Crystal record: FrAu2CuTe2 (C2/m)

This crystal was built from FrAu2CuS2 (C2/m; itself a constructed crystal) by replacing S by Te.

Structure relaxed by r2SCAN in our DFT code. Also run on that structure: the hybrid HSE06 (our DFT code) and PBEsol+SOC (VASP). Relaxed separately: PBEsol (our DFT code).

Computing times, on virtual CPUs of a shared AMD EPYC server
Method | k-points | One run
r2SCAN (our DFT code) | 5×5×5 | 88 s on 1 CPU
PBEsol (our DFT code) | 5×5×5 | 72 s on 1 CPU
PBEsol+SOC (VASP) | 5×5×5 | not given
r2SCAN+D3(BJ) (our DFT code) | 5×5×5 | 52 s on 1 CPU
TASK (VASP) | 5×5×5 | not given
HSE06 (our DFT code) | 3×3×3 | 76 s on 1 CPU
HISS (our DFT code) | 3×3×3 | 86 s on 1 CPU
One run is the wall time to compute the 6-atom cell from scratch, at fixed geometry with those k-points, plus any analysis of its bands, orbitals and charges, which differs between methods.

The cell's proportions changed by 101% as it relaxed.

The crystal is monoclinic (C2/m). Its primitive cell in POSCAR format:
FrAu2CuTe2
1.0
3.5485 -3.8273 -1.0091
3.5485 3.8273 -1.0091
-1.2827 0 8.1769
Te Cu Au Fr
2 1 2 1
Direct
0.3761 0.3761 0.7403
0.6239 0.6239 0.2597
0.5 0.5 0.5
0 0.5 0.5
0.5 0 0.5
0 0 0

Property | Method and value
Band gap (eV) | r2SCAN gives 1.13, HSE06 gives 1.63, PBEsol gives 0.72, PBEsol+SOC gives 0.76
Formation energy (eV/atom) | r2SCAN gives −0.429, PBEsol gives −0.269
Volume per atom (Å³) | r2SCAN gives 35.37, PBEsol gives 33.48
Harmonic-mean electron mass (m_e) | r2SCAN gives 0.249, PBEsol gives 0.197
Harmonic-mean hole mass (m_e) | r2SCAN gives 0.54
Highest TO phonon at Γ (cm⁻¹) | r2SCAN gives 252, PBEsol gives 259

In r2SCAN the gap is indirect; the valence edge is mainly Te p and Cu d. The machine-learned potential PET-MAD-S 1.6 has no result, as it relaxes the parent to another structure.

At 0 K, r2SCAN finds a vibration that is very soft or unstable.